Relaxed structures: Cu5Sn4 with Co on 2 of 15 Cu sites

The cell and atoms relaxed within their starting symmetry. The learned potential PET-MAD chose the sites of any additives.

The crystal (Co2Cu13Sn12), relaxed in r2SCAN:
{"group": "C2", "cell": {"a": 12.567, "b": 7.243, "c": 10.158, "beta": 90.49}, "sites": [["Co", "4c", 0.1704, 0.8555, 0.7487], ["Cu", "2a", 0, 0.6805, 0], ["Cu", "4c", 0.0023, 0.0015, 0.8737], ["Cu", "4c", 0.0027, 0.019, 0.6236], ["Cu", "4c", 0.1615, 0.5248, 0.1269], ["Cu", "4c", 0.162, 0.5303, 0.8741], ["Cu", "4c", 0.1687, 0.5237, 0.6237], ["Cu", "4c", 0.1691, 0.5189, 0.3762], ["Sn", "2a", 0, 0.3242, 0], ["Sn", "2b", 0, 0.3514, 0.5], ["Sn", "4c", 0.0044, 0.6775, 0.2688], ["Sn", "4c", 0.156, 0.1805, 0.2487], ["Sn", "4c", 0.1654, 0.2036, 0.752], ["Sn", "4c", 0.1686, 0.8556, 0.4927], ["Sn", "4c", 0.1791, 0.8649, 0.006]]}
